Relaxed structures from a DFT study of P on Si's site at the Si core of the basal 30° Shockley partial in SiC (P63mc)

They can include metastable forms and reference structures, such as a clean host or a free molecule. Learned potentials proposed many of the starting structures, and made any amorphous part.

The defect in the dipole's cell (C448PSi447, charge +1), relaxed in r2SCAN:
896
Lattice="19.1785 -20.1684 -0.681 18.2296 20.1684 0.7312 0 0 12.3107" pbc="T T T"
Si 11.869 0.265 0.047
Si 20.817 -2.2 0.133
C 15.396 -0.33 0.087
C 17.263 -17.957 0.189
Si 20.834 -17.332 0.195
C 20.886 -15.442 0.249
C 20.897 -5.353 0.242
Si 19.105 -4.729 0.229
C 19.053 -2.834 0.159
C 24.434 -2.798 0.185
Si 15.492 -2.219 0.193
Si 26.21 -2.142 0.197
C 15.55 -15.435 0.285
Si 19.114 -14.808 0.26
C 19.14 -12.913 0.291
C 24.501 -12.926 0.314
Si 15.586 -12.286 0.325
Si 20.926 -12.289 0.292
C 15.592 -10.404 0.325
C 20.932 -10.398 0.303
Si 17.37 -9.771 0.302
Si 22.714 -9.763 0.324
C 17.362 -7.879 0.285
C 22.706 -7.86 0.318
Si 15.583 -7.26 0.299
Si 20.918 -7.244 0.284
C 15.562 -5.376 0.272
Si 13.782 -4.755 0.312
Si 24.473 -4.697 0.278
C 13.743 -2.863 0.276
Si 10.25 -2.318 0.337
C 13.804 -12.904 0.364
C 10.258 -10.395 0.426
C 26.288 -10.403 0.384
Si 12.037 -9.774 0.376
C 12.033 -7.894 0.356
Si 10.253 -7.285 0.417
Si 26.285 -7.214 0.392
C 10.249 -5.414 0.421
C 26.281 -5.299 0.359
Si 28.071 -9.769 0.451
C 28.067 -7.855 0.477
Si 8.479 -4.784 0.496
Si 29.896 -4.702 0.544
C 8.486 -2.907 0.535
C 31.673 -5.35 0.596
C 29.939 -2.801 0.604
Si 8.667 0.248 0.592
C 3.219 -2.845 0.666
Si 4.998 -2.221 0.65
Si 31.754 -2.195 0.69
C 5.072 -0.327 0.748
C 31.879 -0.298 0.838
Si 3.324 0.312 0.777
Si 35.42 0.32 0.837
Si 30.146 0.338 0.914
C 3.423 2.203 0.873
Si 7.05 2.787 0.938
C 8.847 2.115 0.989
C 30.202 2.24 1.027
Si 33.737 2.846 0.961
C 7.09 4.685 0.996
Si 5.303 5.338 0.964
Si 7.112 7.86 1.041
Si 28.494 2.976 1.145
Si 10.698 5.296 1.122
Si 32.022 5.379 1.074
C 10.69 7.212 1.124
C 28.49 4.825 1.163
Si 26.708 5.424 1.244
C 26.708 7.295 1.232
Si 12.473 7.852 1.206
Si 28.486 7.904 1.172
C 12.465 9.754 1.216
Si 24.926 10.399 1.227
C 24.929 12.279 1.223
Si 12.473 12.921 1.248
C 25.014 2.253 1.307
C 12.498 4.684 1.259
C 23.185 4.753 1.322
Si 16.077 5.35 1.328
Si 21.403 5.374 1.343
C 16.054 7.246 1.284
C 21.385 7.264 1.309
Si 17.828 7.876 1.305
Si 23.153 7.899 1.285
C 17.819 9.765 1.292
C 23.15 9.776 1.265
Si 14.249 10.389 1.262
Si 19.596 10.4 1.293
C 14.253 12.291 1.282
C 19.604 12.293 1.3
Si 17.828 12.915 1.308
Si 23.158 12.909 1.27
C 17.852 14.805 1.339
C 23.174 14.791 1.301
Si 16.081 15.438 1.339
Si 21.41 15.431 1.337
Si 25.073 0.351 1.435
C 14.342 2.189 1.423
C 19.709 2.216 1.428
Si 12.525 2.786 1.354
Si 17.918 2.837 1.427
Si 23.226 2.867 1.368
C 17.867 4.726 1.359
C 16.13 17.334 1.399
Si 17.922 17.963 1.417
C 23.346 -0.296 1.526
Si 19.807 0.32 1.535
C 17.999 19.859 1.495
C 18.061 -0.322 1.575
Si 14.453 0.298 1.601
C 19.927 -17.959 1.719
Si 18.165 -17.329 1.738
C 16.395 -2.846 1.732
C 21.732 -2.822 1.695
Si 18.15 -2.21 1.686
Si 23.501 -2.183 1.69
C 12.664 -0.352 1.694
C 18.214 -15.44 1.793
Si 16.448 -14.804 1.825
Si 21.793 -14.815 1.797
C 21.818 -12.916 1.828
Si 18.253 -12.289 1.835
C 18.259 -10.402 1.84
Si 20.039 -9.767 1.838
C 14.694 -7.881 1.847
C 20.03 -7.871 1.825
Si 18.248 -7.252 1.817
C 18.226 -5.365 1.78
C 23.582 -5.333 1.819
Si 16.441 -4.739 1.793
Si 21.782 -4.718 1.775
C 27.207 -2.721 1.815
Si 12.829 -2.234 1.808
C 16.47 -12.913 1.855
Si 12.925 -12.272 1.914
Si 23.607 -12.294 1.851
C 12.928 -10.398 1.907
C 23.609 -10.396 1.869
Si 14.703 -9.77 1.867
Si 25.394 -9.761 1.914
C 25.388 -7.848 1.92
Si 12.914 -7.265 1.883
Si 23.597 -7.231 1.861
C 12.894 -5.38 1.867
Si 11.114 -4.758 1.944
Si 27.191 -4.658 1.903
Si 9.364 -9.774 1.975
C 9.363 -7.9 1.962
Si 7.589 -7.276 2.022
Si 28.966 -7.226 2.034
C 7.598 -5.401 2.045
C 11.067 -2.832 1.951
C 28.976 -5.318 2.051
Si 5.838 -4.75 2.105
Si 7.665 -2.259 2.117
Si 29.05 -2.164 2.144
Si 32.582 -4.724 2.16
C 5.876 -2.856 2.163
C 32.631 -2.825 2.228
Si 2.348 -2.209 2.216
C 7.826 -0.367 2.195
Si 34.432 -2.203 2.266
C 2.417 -0.313 2.293
Si 0.666 0.318 2.316
Si 6.025 0.287 2.277
Si 27.636 0.556 2.34
C 34.519 -0.306 2.366
Si 32.763 0.327 2.404
C 6.124 2.175 2.445
Si 4.343 2.82 2.43
C 29.269 -0.291 2.452
C 32.843 2.218 2.496
C 4.394 4.713 2.487
Si 9.781 2.727 2.62
Si 31.096 2.862 2.572
C 9.791 4.646 2.626
C 31.124 4.749 2.615
Si 8.001 5.309 2.559
C 8.008 7.222 2.585
C 27.621 2.375 2.697
Si 29.373 5.422 2.697
C 29.376 7.295 2.702
Si 9.793 7.849 2.653
C 9.787 9.755 2.68
Si 11.57 10.391 2.746
Si 25.852 2.923 2.824
C 25.828 4.792 2.798
Si 13.396 5.329 2.8
Si 24.052 5.4 2.846
C 13.376 7.231 2.76
C 24.043 7.282 2.821
Si 15.155 7.866 2.811
Si 20.493 7.885 2.846
Si 25.815 7.906 2.778
C 15.145 9.759 2.807
C 20.487 9.77 2.83
C 25.816 9.777 2.758
Si 16.926 10.394 2.829
Si 22.262 10.404 2.81
C 11.57 12.301 2.772
C 16.932 12.291 2.842
C 22.268 12.29 2.811
Si 15.153 12.914 2.831
Si 20.495 12.915 2.839
C 11.608 2.135 2.896
C 22.364 2.23 2.928
C 15.193 4.713 2.868
C 20.53 4.736 2.893
Si 18.745 5.361 2.89
C 18.722 7.255 2.85
C 15.178 14.808 2.862
C 20.517 14.802 2.87
Si 18.749 15.436 2.888
C 18.794 17.33 2.945
C 26.06 -0.243 2.985
Si 22.448 0.335 3.047
C 17.041 2.206 2.976
Si 15.24 2.824 2.95
Si 20.579 2.848 2.952
C 15.405 -0.334 3.132
C 20.703 -0.311 3.093
Si 17.151 0.31 3.089
C 19.052 -2.833 3.239
Si 20.815 -2.199 3.213
C 17.267 -17.957 3.269
Si 20.835 -17.333 3.271
C 20.887 -15.442 3.326
Si 19.114 -14.809 3.337
C 15.563 -5.376 3.346
C 20.896 -5.353 3.321
Si 19.105 -4.729 3.308
C 13.743 -2.867 3.333
C 24.451 -2.785 3.261
Si 15.492 -2.222 3.259
Si 26.237 -2.119 3.279
Si 11.792 0.255 3.295
C 15.552 -15.435 3.363
C 13.805 -12.904 3.442
C 19.14 -12.914 3.368
C 24.499 -12.923 3.392
Si 15.586 -12.287 3.401
Si 20.926 -12.29 3.369
C 15.592 -10.404 3.4
C 20.932 -10.398 3.38
Si 17.37 -9.771 3.379
Si 22.714 -9.764 3.401
C 12.034 -7.893 3.434
C 17.362 -7.879 3.361
C 22.705 -7.862 3.395
Si 15.583 -7.26 3.376
Si 20.918 -7.244 3.362
C 26.283 -5.299 3.434
Si 13.783 -4.758 3.384
Si 24.48 -4.691 3.355
C 10.257 -10.39 3.505
C 26.288 -10.403 3.462
Si 12.037 -9.773 3.452
Si 28.071 -9.769 3.528
Si 10.253 -7.286 3.486
Si 26.285 -7.213 3.469
C 10.248 -5.417 3.492
C 28.067 -7.855 3.554
Si 8.476 -4.79 3.585
Si 29.894 -4.702 3.626
C 8.474 -2.917 3.646
Si 10.229 -2.316 3.598
C 31.672 -5.35 3.675
C 3.219 -2.844 3.737
C 29.934 -2.801 3.694
Si 4.999 -2.221 3.72
Si 31.748 -2.19 3.774
C 5.081 -0.327 3.792
Si 3.328 0.312 3.834
Si 8.594 0.263 3.841
C 31.855 -0.293 3.933
Si 35.423 0.32 3.916
C 3.425 2.202 3.948
Si 30.1 0.351 4.006
Si 7.036 2.803 4.023
Si 33.741 2.846 4.039
Si 5.3 5.343 4.043
C 8.812 2.139 4.086
C 30.202 2.24 4.11
C 7.082 4.695 4.075
Si 32.021 5.377 4.147
Si 7.111 7.86 4.118
C 10.218 -0.507 4.16
Si 28.477 2.934 4.227
C 28.485 4.804 4.244
Si 10.7 5.297 4.197
C 10.691 7.212 4.2
C 12.504 4.688 4.33
Si 26.711 5.42 4.318
C 26.709 7.295 4.309
Si 12.473 7.852 4.283
Si 28.486 7.91 4.25
C 12.465 9.753 4.294
C 23.15 9.777 4.343
Si 14.249 10.389 4.339
Si 24.926 10.402 4.305
C 24.93 12.281 4.3
Si 12.473 12.921 4.326
Si 23.159 12.91 4.345
C 25.003 2.263 4.388
Si 12.538 2.796 4.426
Si 23.226 2.867 4.446
C 17.866 4.725 4.437
C 23.184 4.754 4.399
Si 16.076 5.348 4.406
Si 21.404 5.374 4.42
C 16.053 7.245 4.362
C 21.385 7.265 4.387
Si 17.828 7.876 4.382
Si 23.152 7.899 4.362
C 17.819 9.765 4.37
Si 19.596 10.399 4.37
C 14.253 12.291 4.36
C 19.604 12.292 4.378
Si 17.828 12.915 4.386
C 17.853 14.805 4.417
C 23.174 14.792 4.374
Si 16.082 15.437 4.416
Si 21.41 15.432 4.412
Si 25.116 0.371 4.497
C 14.359 2.191 4.495
C 19.71 2.215 4.507
Si 17.917 2.835 4.506
C 16.132 17.333 4.477
Si 17.923 17.963 4.495
C 23.369 -0.288 4.587
Si 19.799 0.32 4.614
C 18.001 19.859 4.574
C 18.044 -0.32 4.656
Si 14.537 0.297 4.663
C 19.931 -17.96 4.798
Si 18.166 -17.33 4.817
C 16.384 -2.842 4.811
C 21.736 -2.819 4.77
Si 18.144 -2.209 4.764
Si 23.506 -2.175 4.761
C 12.848 -0.367 4.751
C 18.214 -15.44 4.871
Si 16.448 -14.805 4.901
Si 21.79 -14.811 4.876
C 16.469 -12.913 4.933
C 21.817 -12.914 4.906
Si 18.253 -12.289 4.912
Si 23.606 -12.294 4.929
C 18.259 -10.402 4.918
C 23.61 -10.396 4.947
Si 14.708 -9.776 4.944
Si 20.039 -9.768 4.916
C 14.705 -7.894 4.925
C 20.029 -7.871 4.902
Si 18.246 -7.252 4.894
Si 23.598 -7.231 4.937
C 12.928 -5.419 4.945
C 18.223 -5.364 4.858
C 23.584 -5.334 4.894
Si 16.436 -4.737 4.871
Si 21.784 -4.717 4.852
C 27.198 -2.73 4.897
Si 12.874 -2.261 4.881
Si 12.925 -12.272 4.99
C 12.928 -10.397 4.984
Si 25.394 -9.76 4.991
C 9.366 -7.892 5.041
C 25.388 -7.847 4.997
Si 12.931 -7.285 4.961
Si 11.154 -4.837 5.018
Si 27.189 -4.66 4.982
C 11.168 -3.009 5.02
Si 9.366 -9.77 5.053
Si 7.588 -7.277 5.101
Si 28.965 -7.227 5.112
C 7.59 -5.406 5.126
C 28.973 -5.321 5.13
Si 5.828 -4.755 5.184
Si 32.584 -4.725 5.236
C 5.843 -2.87 5.243
Si 7.602 -2.251 5.199
Si 29.02 -2.15 5.223
C 32.636 -2.828 5.303
Si 2.354 -2.209 5.293
Si 34.434 -2.203 5.342
C 7.614 -0.358 5.296
C 2.436 -0.313 5.37
C 34.525 -0.306 5.44
Si 0.674 0.317 5.394
Si 5.928 0.303 5.368
C 29.156 -0.258 5.52
Si 32.774 0.329 5.47
C 6.1 2.189 5.525
Si 4.333 2.832 5.51
C 32.846 2.22 5.574
Si 31.1 2.865 5.637
C 4.387 4.721 5.566
Si 8.003 5.31 5.636
Si 9.8 2.74 5.687
C 9.797 4.653 5.702
C 31.126 4.751 5.692
C 8.008 7.222 5.663
Si 9.793 7.848 5.731
C 27.592 2.379 5.784
Si 29.374 5.424 5.759
C 13.375 7.229 5.839
C 29.377 7.296 5.779
C 9.787 9.755 5.757
C 25.817 9.779 5.836
Si 11.57 10.391 5.823
C 11.57 12.3 5.85
C 10.244 -0.515 5.9
Si 25.837 2.934 5.898
C 15.191 4.713 5.948
C 25.821 4.799 5.877
Si 13.394 5.325 5.88
Si 24.048 5.404 5.922
C 18.723 7.255 5.928
C 24.042 7.285 5.899
Si 15.154 7.865 5.889
Si 20.493 7.885 5.924
Si 25.816 7.907 5.853
C 15.144 9.759 5.884
C 20.487 9.771 5.908
Si 16.925 10.394 5.907
Si 22.262 10.404 5.887
C 16.932 12.291 5.92
C 22.269 12.292 5.889
Si 15.153 12.914 5.908
Si 20.496 12.916 5.917
C 15.179 14.807 5.94
C 20.518 14.803 5.948
C 11.639 2.154 5.956
C 22.369 2.23 6.009
Si 15.236 2.823 6.031
Si 20.581 2.847 6.03
C 20.531 4.735 5.971
Si 18.746 5.361 5.967
Si 18.75 15.436 5.966
C 18.797 17.331 6.023
C 25.954 -0.281 6.051
Si 22.459 0.334 6.114
Si 27.589 0.561 6.148
C 17.038 2.206 6.057
C 15.397 -0.33 6.243
C 20.711 -0.311 6.166
Si 11.869 0.265 6.202
Si 17.146 0.311 6.186
C 17.264 -17.957 6.349
C 19.054 -2.833 6.314
C 24.434 -2.799 6.341
Si 15.492 -2.219 6.349
Si 20.818 -2.2 6.288
Si 20.834 -17.332 6.351
C 15.551 -15.435 6.441
C 20.886 -15.442 6.404
Si 19.114 -14.808 6.415
C 19.14 -12.913 6.446
Si 20.926 -12.289 6.447
C 17.362 -7.879 6.44
Si 20.918 -7.244 6.439
C 15.562 -5.376 6.427
C 20.897 -5.353 6.398
Si 19.105 -4.729 6.385
Si 24.473 -4.697 6.434
C 13.743 -2.863 6.431
Si 26.209 -2.14 6.352
C 13.804 -12.904 6.52
C 24.501 -12.926 6.469
Si 15.587 -12.286 6.48
C 15.592 -10.404 6.481
C 20.932 -10.398 6.458
C 26.288 -10.403 6.54
Si 12.037 -9.774 6.531
Si 17.37 -9.771 6.458
Si 22.714 -9.763 6.479
C 12.033 -7.894 6.512
C 22.706 -7.86 6.473
Si 15.583 -7.26 6.454
Si 26.285 -7.213 6.547
C 26.281 -5.299 6.514
Si 13.782 -4.755 6.467
Si 10.25 -2.318 6.492
C 10.258 -10.394 6.584
Si 28.071 -9.769 6.606
C 28.067 -7.855 6.632
Si 10.253 -7.285 6.573
C 10.249 -5.414 6.577
Si 8.479 -4.784 6.651
Si 29.895 -4.702 6.698
C 8.486 -2.907 6.691
Si 8.667 0.248 6.747
C 31.673 -5.349 6.752
C 3.219 -2.845 6.821
C 29.939 -2.8 6.758
Si 4.998 -2.221 6.806
Si 31.754 -2.195 6.844
C 5.072 -0.327 6.904
Si 3.324 0.312 6.932
C 31.878 -0.297 6.992
Si 35.419 0.32 6.993
C 3.423 2.203 7.029
Si 30.144 0.339 7.063
C 8.847 2.115 7.145
Si 7.05 2.787 7.093
Si 33.737 2.847 7.117
Si 5.303 5.338 7.12
C 30.201 2.241 7.182
C 7.09 4.685 7.151
Si 32.022 5.378 7.22
Si 7.112 7.86 7.196
Si 28.492 2.977 7.289
C 28.489 4.825 7.318
Si 10.698 5.296 7.278
C 10.69 7.212 7.279
Si 28.486 7.904 7.327
C 12.498 4.684 7.414
Si 26.706 5.424 7.392
C 16.054 7.246 7.439
C 26.708 7.296 7.387
Si 12.473 7.852 7.361
Si 23.152 7.899 7.439
C 12.465 9.754 7.371
C 17.819 9.765 7.448
C 23.15 9.776 7.422
Si 14.249 10.389 7.417
Si 19.596 10.4 7.448
Si 24.926 10.4 7.384
C 14.253 12.291 7.437
C 24.929 12.279 7.379
Si 12.473 12.922 7.403
Si 23.158 12.909 7.425
C 25.015 2.253 7.476
Si 12.525 2.786 7.509
Si 23.226 2.866 7.529
C 17.867 4.726 7.514
C 23.185 4.752 7.478
Si 16.077 5.35 7.483
Si 21.403 5.373 7.498
C 21.385 7.264 7.465
Si 17.828 7.876 7.46
C 19.604 12.293 7.455
Si 17.828 12.915 7.464
C 17.852 14.805 7.495
C 23.174 14.791 7.456
Si 16.081 15.438 7.494
Si 21.41 15.431 7.492
Si 25.074 0.35 7.594
C 14.342 2.189 7.578
C 19.71 2.216 7.583
Si 17.919 2.837 7.582
C 16.131 17.335 7.556
Si 17.922 17.963 7.572
C 18.061 -0.322 7.73
C 23.346 -0.296 7.683
Si 19.807 0.32 7.69
C 17.999 19.859 7.651
Si 18.151 -2.21 7.841
Si 23.501 -2.183 7.844
C 12.664 -0.352 7.85
Si 14.453 0.298 7.756
C 19.928 -17.959 7.876
Si 18.166 -17.328 7.895
C 18.214 -15.439 7.949
C 18.226 -5.365 7.936
Si 16.441 -4.739 7.948
Si 21.782 -4.718 7.931
C 16.395 -2.846 7.888
C 21.731 -2.822 7.85
Si 16.449 -14.804 7.979
Si 21.793 -14.815 7.953
C 16.47 -12.913 8.01
C 21.818 -12.916 7.984
Si 18.253 -12.289 7.99
Si 23.607 -12.294 8.006
C 18.259 -10.402 7.995
C 23.61 -10.396 8.024
Si 14.703 -9.772 8.022
Si 20.039 -9.767 7.994
C 14.694 -7.882 8.002
C 20.03 -7.871 7.98
Si 12.913 -7.266 8.039
Si 18.248 -7.252 7.972
Si 23.597 -7.231 8.016
C 12.894 -5.38 8.023
C 23.582 -5.333 7.975
C 27.206 -2.72 7.972
Si 12.829 -2.234 7.963
Si 12.926 -12.276 8.07
C 12.926 -10.402 8.062
Si 9.364 -9.774 8.13
Si 25.394 -9.761 8.069
C 9.362 -7.901 8.118
C 25.388 -7.848 8.075
Si 11.114 -4.758 8.099
Si 27.191 -4.658 8.059
C 11.067 -2.832 8.106
Si 7.589 -7.276 8.178
Si 28.966 -7.226 8.189
C 7.598 -5.401 8.201
C 28.976 -5.317 8.206
Si 5.838 -4.75 8.261
Si 32.581 -4.723 8.315
C 5.876 -2.856 8.319
Si 7.665 -2.259 8.273
Si 29.049 -2.169 8.297
C 32.63 -2.822 8.384
Si 2.348 -2.208 8.371
Si 34.431 -2.202 8.422
C 7.826 -0.367 8.351
C 2.418 -0.313 8.449
Si 6.025 0.287 8.432
C 34.516 -0.304 8.522
Si 0.666 0.319 8.471
Si 27.635 0.543 8.517
C 29.271 -0.294 8.608
Si 32.76 0.328 8.556
C 6.124 2.175 8.6
Si 4.343 2.82 8.585
C 4.394 4.713 8.643
C 32.831 2.22 8.658
Si 31.09 2.872 8.708
Si 8.001 5.309 8.715
C 8.008 7.222 8.74
Si 9.781 2.727 8.775
C 9.792 4.646 8.781
C 31.126 4.75 8.77
Si 29.379 5.414 8.834
Si 9.793 7.849 8.808
C 9.787 9.755 8.835
C 27.643 2.384 8.913
C 13.376 7.231 8.916
C 29.373 7.283 8.865
Si 25.817 7.903 8.931
C 25.817 9.773 8.916
Si 11.57 10.391 8.901
C 11.57 12.301 8.927
Si 25.836 2.926 8.99
C 15.192 4.713 9.023
C 20.529 4.736 9.049
C 25.827 4.79 8.953
Si 13.396 5.329 8.955
Si 18.745 5.361 9.045
Si 24.047 5.401 9
C 18.722 7.255 9.006
C 24.045 7.282 8.977
Si 15.155 7.866 8.966
Si 20.493 7.886 9.002
C 15.144 9.759 8.962
C 20.486 9.77 8.985
Si 16.925 10.394 8.984
Si 22.261 10.404 8.965
C 16.932 12.292 8.998
C 22.268 12.29 8.967
Si 15.153 12.915 8.986
Si 20.495 12.915 8.995
C 15.177 14.809 9.017
C 20.516 14.802 9.025
Si 18.749 15.436 9.043
C 26.056 -0.244 9.15
C 11.608 2.136 9.052
C 17.04 2.206 9.131
C 22.36 2.23 9.085
Si 15.24 2.824 9.105
Si 20.576 2.848 9.108
C 18.794 17.33 9.101
C 20.701 -0.311 9.248
Si 17.15 0.31 9.244
Si 22.445 0.334 9.201
C 15.405 -0.334 9.287
C 17.265 -17.956 9.424
Si 20.836 -17.333 9.426
C 19.051 -2.834 9.395
C 24.45 -2.786 9.417
Si 15.492 -2.222 9.414
Si 20.814 -2.2 9.369
Si 26.236 -2.123 9.438
C 15.552 -15.434 9.518
C 20.887 -15.442 9.482
Si 19.115 -14.808 9.492
C 19.14 -12.914 9.524
C 24.499 -12.923 9.547
Si 20.926 -12.289 9.524
C 20.932 -10.398 9.535
Si 17.37 -9.771 9.535
C 17.362 -7.88 9.516
Si 15.583 -7.261 9.531
Si 20.918 -7.245 9.518
C 15.563 -5.377 9.502
C 20.896 -5.353 9.477
Si 13.783 -4.758 9.539
Si 19.104 -4.729 9.464
Si 24.479 -4.691 9.511
C 13.743 -2.867 9.488
Si 11.792 0.255 9.451
C 13.807 -12.906 9.597
Si 15.588 -12.287 9.556
C 15.592 -10.405 9.555
C 26.288 -10.403 9.617
Si 12.037 -9.774 9.607
Si 22.714 -9.764 9.557
C 12.033 -7.895 9.589
C 22.705 -7.862 9.551
Si 10.253 -7.286 9.641
Si 26.285 -7.214 9.624
C 10.248 -5.417 9.647
C 26.283 -5.299 9.59
C 10.257 -10.393 9.661
Si 28.071 -9.769 9.684
C 28.067 -7.855 9.709
Si 8.476 -4.79 9.74
C 31.672 -5.35 9.83
Si 29.894 -4.704 9.781
C 8.474 -2.917 9.801
C 29.934 -2.803 9.848
Si 10.229 -2.316 9.753
C 3.219 -2.844 9.893
Si 4.999 -2.221 9.875
Si 31.745 -2.188 9.929
C 5.081 -0.326 9.947
Si 3.328 0.312 9.989
Si 8.594 0.263 9.997
C 31.849 -0.28 10.089
Si 35.422 0.321 10.071
C 3.426 2.202 10.103
Si 30.088 0.334 10.16
C 8.812 2.139 10.241
Si 7.036 2.803 10.178
Si 33.739 2.848 10.194
C 7.082 4.695 10.231
Si 5.3 5.343 10.198
C 10.218 -0.507 10.315
C 30.144 2.264 10.273
Si 32.024 5.378 10.303
Si 7.111 7.86 10.274
P 28.474 2.93 10.379
C 28.487 4.739 10.4
Si 10.7 5.297 10.352
C 10.691 7.212 10.356
Si 12.473 7.852 10.439
Si 28.487 7.909 10.405
C 12.465 9.753 10.449
C 24.998 2.26 10.546
C 12.504 4.688 10.485
Si 26.695 5.41 10.475
C 16.053 7.245 10.517
C 21.385 7.265 10.543
C 26.717 7.282 10.464
Si 17.827 7.876 10.538
Si 23.152 7.899 10.517
C 17.818 9.765 10.526
C 23.15 9.776 10.499
Si 14.249 10.389 10.495
Si 19.596 10.399 10.526
Si 24.926 10.401 10.46
C 14.253 12.291 10.515
C 19.604 12.292 10.533
C 24.93 12.28 10.455
Si 12.473 12.921 10.481
Si 17.827 12.915 10.542
Si 23.158 12.91 10.501
C 23.174 14.792 10.529
C 14.359 2.191 10.65
Si 12.538 2.796 10.581
Si 23.217 2.867 10.603
C 17.866 4.725 10.592
C 23.183 4.754 10.555
Si 16.076 5.348 10.561
Si 21.401 5.375 10.575
C 17.852 14.805 10.573
Si 16.082 15.438 10.572
Si 21.41 15.432 10.568
C 16.132 17.334 10.632
Si 17.923 17.963 10.65
C 23.363 -0.289 10.743
Si 25.108 0.365 10.654
C 19.706 2.215 10.662
Si 17.915 2.835 10.661
C 18 19.859 10.73
C 18.043 -0.32 10.811
Si 14.537 0.297 10.818
Si 19.797 0.319 10.77
C 21.735 -2.82 10.925
Si 18.143 -2.209 10.92
Si 23.505 -2.176 10.917
C 12.848 -0.367 10.906
C 19.931 -17.96 10.953
Si 18.167 -17.329 10.971
C 18.214 -15.44 11.026
Si 21.79 -14.811 11.031
Si 18.246 -7.252 11.05
C 18.222 -5.364 11.014
C 23.583 -5.333 11.049
Si 16.436 -4.738 11.026
Si 21.784 -4.717 11.007
C 16.384 -2.843 10.966
Si 12.874 -2.261 11.037
Si 16.449 -14.804 11.058
C 16.47 -12.912 11.088
C 21.817 -12.913 11.062
Si 12.926 -12.275 11.145
Si 18.253 -12.289 11.068
Si 23.606 -12.294 11.084
C 12.926 -10.401 11.139
C 18.259 -10.402 11.073
C 23.61 -10.396 11.103
Si 14.708 -9.777 11.1
Si 20.039 -9.768 11.071
Si 25.394 -9.761 11.147
C 14.705 -7.895 11.08
C 20.029 -7.871 11.058
Si 12.93 -7.286 11.116
Si 23.598 -7.231 11.093
C 12.928 -5.42 11.1
Si 27.188 -4.663 11.137
C 27.198 -2.732 11.053
Si 9.366 -9.77 11.208
C 9.365 -7.893 11.196
C 25.388 -7.847 11.153
Si 11.154 -4.837 11.173
C 11.168 -3.009 11.176
Si 7.588 -7.277 11.256
Si 28.965 -7.228 11.267
C 7.59 -5.406 11.281
C 28.973 -5.321 11.285
Si 5.829 -4.755 11.339
Si 32.583 -4.724 11.391
C 5.843 -2.87 11.398
Si 7.602 -2.251 11.354
Si 2.354 -2.209 11.449
Si 29.021 -2.159 11.378
C 32.635 -2.824 11.457
Si 34.434 -2.202 11.498
C 7.614 -0.358 11.451
C 2.436 -0.313 11.525
Si 0.674 0.317 11.548
Si 5.928 0.303 11.524
C 34.522 -0.305 11.595
Si 32.772 0.329 11.628
C 29.163 -0.266 11.671
C 6.1 2.189 11.68
C 32.834 2.22 11.721
Si 4.333 2.832 11.665
C 4.387 4.721 11.721
Si 9.8 2.74 11.842
Si 31.096 2.874 11.813
C 31.127 4.752 11.848
Si 8.003 5.31 11.792
C 8.008 7.222 11.818
C 27.623 2.386 11.88
C 9.797 4.653 11.858
Si 29.38 5.415 11.933
C 29.373 7.284 11.926
Si 9.793 7.848 11.886
C 9.787 9.755 11.913
Si 25.831 2.936 12.045
C 25.823 4.796 12.034
Si 13.393 5.325 12.036
C 13.375 7.229 11.995
Si 15.154 7.865 12.044
Si 25.818 7.904 12.011
C 15.144 9.759 12.04
C 25.818 9.775 11.99
Si 11.57 10.391 11.979
Si 22.262 10.404 12.043
C 11.57 12.3 12.005
C 22.269 12.292 12.044
C 10.245 -0.515 12.055
C 11.639 2.154 12.111
C 15.191 4.713 12.104
C 20.53 4.736 12.126
Si 18.745 5.361 12.123
Si 24.045 5.403 12.079
C 18.723 7.255 12.083
C 24.044 7.283 12.053
Si 20.493 7.886 12.079
C 20.487 9.771 12.063
Si 16.925 10.394 12.062
C 16.932 12.291 12.075
Si 15.153 12.914 12.064
Si 20.496 12.916 12.072
C 15.178 14.808 12.095
C 20.518 14.803 12.103
Si 18.75 15.436 12.121
C 25.953 -0.28 12.199
C 17.037 2.206 12.213
C 22.363 2.23 12.163
Si 15.236 2.823 12.186
Si 20.577 2.847 12.186
C 18.797 17.332 12.178
C 20.709 -0.311 12.321
Si 17.146 0.311 12.342
Si 22.456 0.334 12.27
Si 27.597 0.547 12.283
